Relaxed surfaces of PtFeP6 (Pn-3)

Miller indices refer to the conventional cell with roughly a = 7.9 Å. A slab's termination, or an adsorbate's site, needn't be the most stable one. Unless it was free, the lattice is the bulk crystal's, which may come from another functional.

A (100) slab (8 Fe, 48 P and 8 Pt atoms), relaxed in r2SCAN with the first 24 atoms held:
64
Lattice="7.8993 0 0 0 7.8993 0 0 0 28.9906" pbc="T T F"
Fe 0 0 11.917
Pt 3.95 0 11.917
Pt 0 3.95 11.917
Fe 3.95 3.95 11.917
P 0.857 1.886 12.721
P 3.092 2.064 12.721
P 6.014 0.804 12.775
P 5.835 3.145 12.775
P 3.145 4.807 13.803
P 0.804 7.042 13.803
P 0.804 4.807 13.981
P 3.145 7.042 13.981
P 5.835 0.804 15.009
P 6.014 3.145 15.009
P 3.092 1.886 15.063
P 0.857 2.064 15.063
Pt 0 0 15.867
Fe 3.95 0 15.867
Fe 0 3.95 15.867
Pt 3.95 3.95 15.867
P 1.886 4.754 16.724
P 7.042 5.835 16.671
P 4.807 6.014 16.671
P 2.064 7.095 16.724
P 5.843 0.864 7.238
P 6.006 3.085 7.238
P 3.014 1.879 7.584
P 0.935 2.071 7.584
Fe 4.016 0.048 8.076
Pt 7.87 0.032 8.055
Pt 3.979 3.918 8.055
Fe 7.833 3.902 8.076
P 1.89 4.793 8.724
P 2.06 7.056 8.724
P 7.033 5.839 8.783
P 4.816 6.01 8.783
P 4.776 0.849 9.866
P 7.073 3.101 9.866
P 7.068 0.85 10.072
P 4.781 3.1 10.072
P 2.056 4.758 10.996
P 1.894 7.091 10.996
P 4.806 5.838 11.111
P 7.043 6.011 11.111
P 4.763 0.861 17.735
P 7.086 3.089 17.735
P 7.063 0.851 17.924
P 4.786 3.098 17.924
P 2.046 4.783 18.966
P 4.816 5.853 19.023
P 7.033 5.996 19.023
P 1.904 7.066 18.966
Pt 3.961 0.01 19.817
Pt 7.888 3.94 19.817
Fe 3.932 3.988 19.822
Fe 0.017 7.861 19.822
P 0.973 1.864 20.193
P 2.977 2.086 20.193
P 6.02 0.924 20.579
P 5.829 3.025 20.579
P 3.002 4.946 21.539
P 0.947 6.903 21.539
P 0.812 4.738 21.962
P 3.138 7.111 21.962

A (100) slab (8 Fe, 48 P and 8 Pt atoms), relaxed in r2SCAN:
64
Lattice="7.8993 0 0 0 7.8993 0 0 0 29.8401" pbc="T T F"
P 6.986 1.911 7.55
P 4.805 2.071 7.55
P 2.031 4.864 8.201
P 1.861 7.016 8.202
P 4.884 5.844 8.479
P 6.907 6.037 8.478
Pt 3.932 0.071 8.982
Fe 7.877 0.077 8.976
Fe 3.914 3.905 8.977
Pt 7.859 3.911 8.982
P 5.986 0.865 9.829
P 0.847 1.905 9.817
P 3.045 2.076 9.817
P 5.805 3.116 9.829
P 3.102 4.806 10.824
P 0.789 7.075 10.825
P 0.773 4.83 11.017
P 3.118 7.052 11.018
P 5.811 0.824 12.08
P 3.062 1.899 12.14
P 0.829 2.083 12.14
P 5.979 3.157 12.079
Fe 3.92 0.007 12.921
Pt 7.873 0.014 12.923
Pt 3.918 3.968 12.923
Fe 7.869 3.975 12.92
P 7.012 5.855 13.723
P 4.779 6.028 13.724
P 1.856 4.781 13.762
P 2.036 7.101 13.767
P 4.728 0.872 14.802
P 7.06 3.111 14.799
P 7.061 0.87 14.982
P 4.727 3.111 14.984
P 2.036 4.775 16.002
P 1.861 7.103 16.01
P 4.781 5.855 16.063
P 7.012 6.03 16.063
Pt 3.924 0.019 16.867
Fe 7.87 0.017 16.869
Fe 3.922 3.972 16.872
Pt 7.872 3.968 16.858
P 0.836 1.898 17.619
P 5.986 0.836 17.729
P 3.07 2.081 17.668
P 5.821 3.157 17.757
P 3.098 4.842 18.707
P 0.783 7.072 18.754
P 0.799 4.826 18.916
P 3.112 7.089 18.941
P 0.857 2.079 19.939
P 5.799 0.879 20.02
P 3.072 1.917 20.02
P 5.998 3.137 20.014
Fe 3.914 0.011 20.744
Pt 3.913 4.004 20.713
Pt 7.882 0.028 20.822
Fe 0.035 3.931 20.772
P 6.935 5.793 21.223
P 4.884 6.023 21.23
P 1.905 4.911 21.506
P 2.072 7.045 21.603
P 7.738 2.324 22.384
P 6.216 0.902 22.504

A (110) slab (8 Fe, 48 P and 8 Pt atoms), relaxed in r2SCAN with the first 26 atoms held:
64
Lattice="7.8993 0 0 0 11.1713 0 0 0 25.0695" pbc="T T F"
P 4.754 4.859 10.667
P 3.145 10.444 10.667
P 7.095 4.732 10.794
P 0.804 10.318 10.794
Fe 0 2.793 11.521
Pt 3.95 2.793 11.521
Fe 0 8.379 11.521
Pt 3.95 8.379 11.521
P 0.804 0.853 12.248
P 7.095 6.439 12.248
P 3.145 0.727 12.374
P 4.754 6.313 12.374
P 6.014 2.755 12.696
P 1.886 8.341 12.696
P 0.857 3.557 13.423
P 7.042 9.143 13.423
P 3.092 3.684 13.549
P 4.807 9.269 13.549
Pt 0 0 14.313
Fe 3.95 0 14.313
P 5.835 1.175 14.276
Pt 0 5.586 14.313
Fe 3.95 5.586 14.313
P 2.064 6.761 14.276
P 5.835 4.411 14.351
P 2.064 9.996 14.351
P 2.607 2.976 7.188
P 5.293 8.561 7.188
P 6.94 3.489 7.806
P 0.96 9.074 7.806
P 4.66 3.624 8.134
P 3.239 9.209 8.134
P 2.146 1.25 8.65
P 2.035 4.488 8.748
Pt 7.798 5.565 8.719
P 5.754 6.835 8.65
P 5.865 10.074 8.748
Pt 0.101 11.151 8.719
Fe 3.969 5.576 8.873
Fe 3.93 11.161 8.873
P 4.834 1.847 9.539
P 7.057 2.006 9.547
P 3.065 7.432 9.539
P 0.842 7.592 9.547
P 1.88 2.86 10.315
P 6.019 8.445 10.315
P 3.066 1.907 15.05
P 4.834 7.492 15.05
P 0.843 2.044 15.17
P 7.056 7.63 15.17
P 6.059 2.812 15.906
P 1.841 8.398 15.906
P 3.11 4.892 16.333
P 4.79 10.478 16.333
P 0.811 4.763 16.443
P 7.088 10.349 16.443
Fe 7.847 2.777 16.935
Fe 0.052 8.363 16.935
Pt 4.032 2.802 16.962
Pt 3.868 8.388 16.962
P 4.869 0.853 17.946
P 7.12 0.911 17.857
P 3.03 6.439 17.946
P 0.78 6.497 17.857

A (210) slab (12 Fe, 72 P and 12 Pt atoms), relaxed in r2SCAN with the first 42 atoms held:
96
Lattice="7.8993 0 0 0 17.6634 0 0 0 25.6377" pbc="T T F"
P 4.807 17.46 10.867
P 2.064 2.406 10.97
P 7.042 17.54 11.026
P 0.804 14.434 11.23
P 3.145 14.594 11.15
Pt 0 3.533 11.306
Fe 3.95 3.533 11.306
Fe 0 12.364 11.306
Pt 3.95 12.364 11.306
P 7.095 10.294 11.382
P 4.754 10.135 11.462
P 5.835 4.659 11.642
P 0.857 7.189 11.586
P 3.092 7.269 11.746
P 1.886 0.407 11.97
P 1.886 11.957 12.409
P 3.092 5.095 12.633
P 5.835 7.705 12.737
P 0.857 5.175 12.793
P 4.754 2.23 12.916
P 7.095 2.07 12.996
Fe 0 0 13.073
Pt 3.95 0 13.073
Pt 0 8.832 13.073
Fe 3.95 8.832 13.073
P 0.804 15.593 13.149
P 3.145 15.434 13.229
P 2.064 9.958 13.408
P 7.042 12.488 13.352
P 4.807 12.568 13.512
P 6.014 5.706 13.736
P 6.014 17.256 14.175
P 4.807 10.394 14.399
P 2.064 13.004 14.503
P 7.042 10.474 14.559
P 3.145 7.529 14.683
Fe 0 5.299 14.839
Pt 3.95 5.299 14.839
P 0.804 7.369 14.763
Pt 0 14.131 14.839
Fe 3.95 14.131 14.839
P 7.095 3.229 14.915
P 5.334 13.986 7.264
P 2.021 9.699 7.766
Fe 3.962 10.672 7.921
Pt 7.868 10.76 7.927
P 0.986 14.274 8.002
P 5.775 11.894 8.109
P 3.283 14.272 8.336
P 1.862 7.813 8.715
P 2.569 1.502 8.994
P 3.102 12.144 9.137
P 0.895 12.382 9.233
P 5.872 14.891 9.247
P 7.026 9.129 9.391
P 4.765 9.293 9.353
Fe 0.04 7.105 9.638
Pt 3.906 7.113 9.591
Pt 0.095 15.917 9.55
P 0.889 5.087 9.689
Fe 3.93 15.864 9.686
P 6.989 1.781 9.761
P 3.031 4.941 9.792
P 2.14 17.109 9.873
P 4.686 1.868 10.055
P 6.016 12.839 10.203
P 6.005 6.663 10.632
P 4.808 3.086 14.996
P 0.865 0.114 15.115
P 5.835 15.241 15.164
P 3.111 0.168 15.302
P 1.828 10.993 15.473
P 1.877 4.601 15.626
P 3.082 15.671 16.151
P 5.866 0.617 16.284
P 0.852 15.785 16.31
P 2.098 2.812 16.544
Fe 0.042 10.621 16.453
Pt 3.848 10.654 16.481
P 4.791 12.817 16.536
Pt 0.023 1.754 16.617
Fe 3.997 1.768 16.626
P 7.087 12.664 16.588
P 3.011 8.498 16.724
P 0.791 8.56 16.67
P 7.057 5.451 16.926
P 4.804 5.504 17.113
P 6.073 16.271 17.254
P 5.033 3.389 17.601
P 7.123 3.494 18.113
P 0.95 0.212 18.238
P 3.076 0.38 18.168
Pt 4.027 15.908 18.24
Fe 7.872 15.916 18.223
P 7.104 13.903 18.457
P 4.881 13.766 18.555

A (301) slab (20 Fe, 120 P and 20 Pt atoms), relaxed in r2SCAN with the first 64 atoms held:
160
Lattice="7.8993 0 0 0 24.9799 0 0 0 27.0879" pbc="T T F"
P 5.835 6.03 11.366
P 2.064 18.52 11.366
P 3.145 10.209 11.487
P 4.754 22.699 11.487
P 1.886 1.741 11.744
P 0.804 10.153 11.656
P 6.014 14.231 11.744
P 7.095 22.643 11.656
P 3.092 7.039 11.758
P 0.857 7.209 11.815
P 4.807 19.529 11.758
P 7.042 19.698 11.815
Pt 0 4.996 11.925
Fe 3.95 4.996 11.925
Pt 0 17.486 11.925
Fe 3.95 17.486 11.925
P 7.042 2.783 12.035
P 0.857 15.273 12.035
P 4.807 2.953 12.092
P 6.014 8.251 12.106
P 3.092 15.443 12.092
P 1.886 20.741 12.106
P 0.804 12.329 12.193
P 7.095 24.819 12.193
P 3.145 12.273 12.363
P 4.754 24.763 12.363
P 2.064 3.962 12.484
P 5.835 16.452 12.484
Fe 0 8.743 13.174
Pt 3.95 8.743 13.174
Fe 0 21.233 13.174
Pt 3.95 21.233 13.174
P 2.064 1.034 13.864
P 5.835 13.524 13.864
P 4.754 5.213 13.985
P 3.145 17.703 13.985
P 7.095 5.157 14.154
P 1.886 9.235 14.242
P 0.804 17.647 14.154
P 6.014 21.725 14.242
P 4.807 2.043 14.256
P 7.042 2.213 14.312
P 3.092 14.533 14.256
P 0.857 14.702 14.312
Pt 0 0 14.423
Fe 3.95 0 14.423
Pt 0 12.49 14.423
Fe 3.95 12.49 14.423
P 7.042 10.277 14.533
P 0.857 22.767 14.533
P 1.886 3.255 14.604
P 4.807 10.447 14.59
P 6.014 15.745 14.604
P 3.092 22.937 14.59
P 7.095 7.333 14.691
P 0.804 19.823 14.691
P 4.754 7.277 14.861
P 3.145 19.767 14.861
P 2.064 11.456 14.982
P 5.835 23.946 14.982
Fe 0 3.747 15.672
Pt 3.95 3.747 15.672
Fe 0 16.237 15.672
Pt 3.95 16.237 15.672
P 1.832 6.16 7.274
P 6.068 18.65 7.274
Pt 3.818 6.289 8.325
Pt 4.081 18.778 8.325
Fe 0.092 6.248 8.364
Fe 7.808 18.738 8.364
P 3.104 2.675 8.917
P 4.796 15.165 8.917
P 0.848 2.641 9.041
P 2.044 11.062 8.988
P 7.051 15.131 9.041
P 5.855 23.552 8.988
P 5.966 6.739 9.231
P 1.933 19.229 9.231
Pt 0.01 9.978 9.498
Fe 3.889 9.986 9.537
Fe 4.01 22.476 9.537
Pt 7.889 22.468 9.498
P 0.849 7.78 9.582
P 3.058 7.99 9.648
P 4.895 11.866 9.629
P 7.051 20.269 9.582
P 4.841 20.48 9.648
P 3.004 24.356 9.629
P 6.024 0.594 9.718
P 0.845 4.778 9.695
P 6.94 12.05 9.705
P 1.876 13.084 9.718
P 7.055 17.268 9.695
P 0.959 24.54 9.705
P 3.119 4.684 9.872
P 5.831 8.909 9.909
P 4.78 17.174 9.872
P 2.069 21.399 9.909
Fe 0.001 1.239 10.666
Pt 3.947 1.24 10.681
Pt 3.952 13.73 10.681
Fe 7.898 13.729 10.666
P 2.055 8.518 16.363
P 5.844 21.008 16.363
P 3.139 0.215 16.487
P 4.761 12.705 16.487
P 0.826 0.15 16.661
P 7.073 12.64 16.661
P 5.999 4.261 16.765
P 4.81 9.536 16.768
P 7.028 9.696 16.806
P 1.9 16.751 16.765
P 3.09 22.026 16.768
P 0.871 22.186 16.806
Fe 3.933 7.5 16.925
Pt 7.879 7.479 16.918
Pt 0.021 19.969 16.918
Fe 3.967 19.99 16.925
P 0.854 5.295 17
P 7.045 17.785 17
P 0.827 2.357 17.137
P 3.087 5.478 17.051
P 1.916 10.71 17.105
P 7.073 14.847 17.137
P 4.812 17.968 17.051
P 5.983 23.2 17.105
P 3.114 2.312 17.351
P 4.785 14.802 17.351
P 5.821 6.358 17.549
P 2.079 18.848 17.549
Fe 0.023 11.232 18.197
Pt 3.969 11.247 18.188
Pt 3.93 23.737 18.188
Fe 7.876 23.722 18.197
P 5.789 3.392 18.814
P 2.11 15.882 18.814
P 3.058 7.721 18.95
P 4.841 20.211 18.95
P 6.916 0.423 19.212
P 3.062 4.65 19.156
P 0.871 4.698 19.171
P 0.828 7.624 19.16
P 0.983 12.913 19.212
P 4.837 17.14 19.156
P 7.029 17.188 19.171
P 7.071 20.114 19.16
P 4.872 0.611 19.308
Pt 0.001 2.511 19.287
Fe 3.886 2.562 19.308
P 6.023 11.846 19.264
P 3.027 13.101 19.308
Pt 7.898 15.001 19.287
Fe 4.013 15.052 19.308
P 1.877 24.336 19.264
P 1.036 9.764 19.418
P 6.863 22.254 19.418
P 2.043 1.438 19.774
P 5.856 13.928 19.774
P 3.157 9.764 19.962
P 4.742 22.253 19.962

A (100) slab (16 Fe, 96 P and 16 Pt atoms), relaxed in r2SCAN:
128
Lattice="7.8993 0 0 0 15.7987 0 0 0 30.1973" pbc="T T F"
P 4.759 0.786 7.029
P 7.09 3.164 7.029
P 6.938 1.005 7.464
P 4.911 2.945 7.464
P 2.075 4.883 8.379
P 1.875 14.865 8.379
P 1.905 7.027 8.48
P 2.044 12.721 8.48
P 4.914 5.867 8.761
P 6.957 6.07 8.784
P 4.892 13.679 8.784
P 6.935 13.882 8.761
Fe 7.878 0.018 9.143
Fe 3.971 3.932 9.143
Pt 0.017 3.97 9.168
Pt 3.933 15.779 9.168
Fe 0.071 7.875 9.297
Pt 3.93 7.881 9.276
Pt 0.019 11.867 9.276
Fe 3.878 11.873 9.297
P 5.99 0.825 10.019
P 0.869 1.899 9.955
P 3.08 2.051 9.955
P 5.859 3.125 10.019
P 6.015 8.748 9.954
P 0.867 9.793 10.013
P 3.083 9.955 10.013
P 5.834 11.001 9.954
P 3.114 4.796 11.048
P 0.835 14.952 11.048
P 0.825 7.049 11.085
P 3.125 12.699 11.085
P 0.817 4.801 11.246
P 3.133 14.947 11.246
P 3.119 7.035 11.293
P 0.831 12.713 11.293
P 5.844 8.707 12.219
P 6.005 11.041 12.219
P 5.837 0.807 12.265
P 3.093 1.886 12.303
P 0.857 2.063 12.303
P 6.012 3.142 12.265
P 3.093 9.784 12.34
P 0.856 9.965 12.34
Fe 3.947 0.001 13.115
Pt 7.897 0.001 13.117
Fe 0.003 3.949 13.115
Pt 3.952 3.948 13.117
Fe 3.957 7.893 13.133
Pt 7.896 7.9 13.135
Pt 3.953 11.849 13.135
Fe 7.892 11.856 13.133
P 7.043 5.835 13.93
P 4.813 6.011 13.931
P 7.036 13.737 13.931
P 4.806 13.913 13.93
P 1.889 4.758 13.973
P 2.066 7.091 13.984
P 1.884 12.658 13.984
P 2.061 14.99 13.973
P 4.758 0.86 15.004
P 7.091 3.09 15.004
P 4.763 8.757 15.01
P 7.086 10.991 15.01
P 7.086 0.858 15.187
P 4.763 3.092 15.187
P 7.091 8.759 15.193
P 4.758 10.989 15.193
P 2.066 4.758 16.213
P 1.889 7.091 16.224
P 2.061 12.658 16.224
P 1.884 14.99 16.213
P 4.813 5.838 16.266
P 7.043 6.014 16.268
P 4.806 13.734 16.268
P 7.036 13.911 16.266
Pt 3.953 0 17.062
Pt 7.896 3.949 17.062
Fe 3.957 3.956 17.064
Fe 0.003 7.9 17.082
Pt 3.952 7.901 17.08
Fe 3.947 11.848 17.082
Pt 7.897 11.848 17.08
Fe 7.892 15.792 17.064
P 0.856 1.884 17.857
P 3.093 2.065 17.857
P 6.012 8.707 17.933
P 0.857 9.786 17.895
P 3.093 9.963 17.895
P 5.837 11.042 17.933
P 6.005 0.808 17.978
P 5.844 3.142 17.978
P 3.119 4.814 18.904
P 0.831 14.935 18.904
P 0.817 7.048 18.952
P 3.133 12.7 18.952
P 0.825 4.8 19.112
P 3.114 7.053 19.149
P 0.835 12.695 19.149
P 3.125 14.949 19.112
P 5.834 0.848 20.243
P 3.083 1.894 20.184
P 0.867 2.056 20.184
P 6.015 3.101 20.243
P 5.859 8.724 20.179
P 3.08 9.798 20.242
P 0.869 9.95 20.242
P 5.99 11.024 20.179
Fe 0.071 3.974 20.9
Pt 3.93 3.968 20.921
Pt 0.019 15.781 20.921
Fe 3.878 15.775 20.9
Pt 0.017 7.879 21.029
Pt 3.933 11.869 21.029
Fe 3.971 7.917 21.054
Fe 7.878 11.831 21.054
P 6.957 5.779 21.413
P 4.914 5.982 21.436
P 6.935 13.766 21.436
P 4.892 13.969 21.413
P 1.905 4.822 21.718
P 2.044 14.926 21.718
P 2.075 6.966 21.818
P 1.875 12.782 21.818
P 4.911 8.904 22.734
P 6.938 10.844 22.734
P 7.09 8.685 23.168
P 4.759 11.063 23.168
